Relaxed crystal structures

Th2Au (I4/mcm), relaxed in PBE:
{"group": "I4/mcm", "cell": {"a": 7.492, "c": 6.005}, "sites": [["Th", "8h", 0.1576, 0.6576, 0], ["Au", "4a", 0, 0, 0.25]]}

Th2Al (I4/mcm), relaxed in PBE:
{"group": "I4/mcm", "cell": {"a": 7.675, "c": 5.737}, "sites": [["Th", "8h", 0.158, 0.658, 0], ["Al", "4a", 0, 0, 0.25]]}

Sc (P63/mmc), relaxed in PBE:
{"group": "P6_3/mmc", "cell": {"a": 3.32, "c": 5.162}, "sites": [["Sc", "2c", "1/3", "2/3", 0.25]]}

La2Ir (I4/mcm), relaxed in PBE:
{"group": "I4/mcm", "cell": {"a": 7.22, "c": 6.513}, "sites": [["La", "8h", 0.1873, 0.6873, 0], ["Ir", "4a", 0, 0, 0.25]]}

Zr2Ir (I4/mcm), relaxed in PBE:
{"group": "I4/mcm", "cell": {"a": 6.529, "c": 5.746}, "sites": [["Zr", "8h", 0.171, 0.671, 0], ["Ir", "4a", 0, 0, 0.25]]}

Lu2Os (I4/mcm), relaxed in PBE:
{"group": "I4/mcm", "cell": {"a": 6.665, "c": 6.18}, "sites": [["Lu", "8h", 0.1808, 0.6808, 0], ["Os", "4a", 0, 0, 0.25]]}

Th2Pd (I4/mcm), relaxed in PBE:
{"group": "I4/mcm", "cell": {"a": 7.351, "c": 5.94}, "sites": [["Th", "8h", 0.1621, 0.6621, 0], ["Pd", "4a", 0, 0, 0.25]]}
